Relaxed structures: Pm-3m Sc3InN(100) on Im-3m Mo(100)

1 cell of Sc3InN(100) on 2 of Mo(100), with [001] along [01-1]; the film is strained by +0.0% and +0.0% in the plane and +0.2% along its normal. The learned potential PET-MAD placed the film on the substrate, for up to three pairs of terminations. DFT then relaxed up to 6 Å on each side of the interface, with the rest of the substrate held and the rest of the film rigid, and the same atoms of each slab alone.

The interface (3 In, 16 Mo, 3 N and 9 Sc atoms), relaxed in r2SCAN+rVV10:
31
Lattice="3.1488 3.1488 0 -3.1488 3.1488 0 0 0 38.4" pbc="T T F"
Mo -1.565 1.579 7.268
Mo -1.565 4.728 7.268
Mo -3.146 3.149 8.62
Mo 0.003 3.149 8.62
Mo -1.572 1.576 10.28
Mo -1.572 4.724 10.28
Mo 0 0 11.813
Mo 0 3.149 11.813
Mo -1.575 1.575 13.43
Mo 1.574 1.575 13.431
Mo -0.001 0.001 14.941
Mo -0.001 3.15 14.936
Mo -1.576 1.577 16.583
Mo 1.573 1.577 16.584
Mo -0.003 0.003 18.043
Mo -0.003 3.152 17.981
Sc -1.578 1.578 19.932
Sc 1.571 1.578 19.932
N -0.004 0.004 20.198
Sc -0.004 0.004 22.267
In -0.004 3.153 22.314
N -0.004 0.004 24.514
Sc -1.577 1.579 24.514
Sc 1.569 1.579 24.514
Sc -0.002 0.005 26.735
In -0.002 3.153 26.698
N 3.144 3.15 28.946
Sc -1.575 1.578 28.961
Sc 1.57 1.576 28.96
In -0.005 3.153 31.041
Sc -0.005 0.004 31.128

The strained slab of Pm-3m Sc3InN(100) alone (3 In, 3 N and 9 Sc atoms), relaxed in r2SCAN+rVV10:
15
Lattice="3.1488 3.1488 0 -3.1488 3.1488 0 0 0 25.6" pbc="T T F"
Sc 1.561 1.579 7.238
Sc 1.558 4.728 7.237
N 3.136 3.153 7.343
Sc -0.01 0.011 9.527
In -0.008 3.159 9.497
N -0.011 0.01 11.749
Sc -1.584 1.586 11.749
Sc 1.563 1.585 11.749
In -0.009 3.16 13.934
Sc -0.009 0.012 13.97
Sc -1.582 1.584 16.196
Sc 1.563 1.582 16.195
N 3.138 3.156 16.182
In -0.011 3.16 18.276
Sc -0.011 0.011 18.363

The interface (3 In, 16 Mo, 3 N and 9 Sc atoms), relaxed in r2SCAN+rVV10:
31
Lattice="3.1488 3.1488 0 -3.1488 3.1488 0 0 0 38.4" pbc="T T F"
Mo -1.565 1.579 7.317
Mo -1.565 4.728 7.317
Mo -3.146 3.149 8.67
Mo 0.003 3.149 8.67
Mo -1.572 1.576 10.33
Mo -1.572 4.724 10.33
Mo 0 0 11.863
Mo 0 3.149 11.863
Mo -1.574 1.575 13.484
Mo 1.575 1.575 13.492
Mo 0.001 0.002 14.994
Mo 0.001 3.15 14.994
Mo -1.573 1.577 16.639
Mo 1.576 1.577 16.624
Mo 0.003 0.004 18.07
Mo 0.003 3.153 18.07
Sc -1.571 1.579 19.9
In 1.578 1.579 20.008
Sc 0.004 0.006 22.164
N -1.57 1.58 22.191
Sc 0.004 3.155 22.164
Sc -1.57 1.581 24.402
In 1.579 1.581 24.408
Sc 0.005 0.007 26.627
N -1.57 1.58 26.626
Sc 0.003 3.156 26.626
Sc -1.569 1.581 28.847
In -1.567 4.73 28.873
N -1.572 1.575 31.031
Sc 0 0 31.138
Sc 0.002 3.148 31.138

The strained slab of Pm-3m Sc3InN(100) alone (3 In, 3 N and 9 Sc atoms), relaxed in r2SCAN+rVV10:
15
Lattice="3.1488 3.1488 0 -3.1488 3.1488 0 0 0 25.6" pbc="T T F"
Sc -1.565 1.584 7.188
In 1.584 1.584 7.31
Sc 0.009 0.01 9.384
N -1.565 1.585 9.403
Sc 0.009 3.159 9.384
Sc -1.565 1.585 11.626
In 1.584 1.585 11.643
Sc 0.011 0.011 13.852
N -1.565 1.585 13.851
Sc 0.008 3.16 13.851
Sc -1.563 1.586 16.072
In -1.561 4.734 16.098
N -1.567 1.579 18.256
Sc 0.005 0.004 18.363
Sc 0.007 3.152 18.363
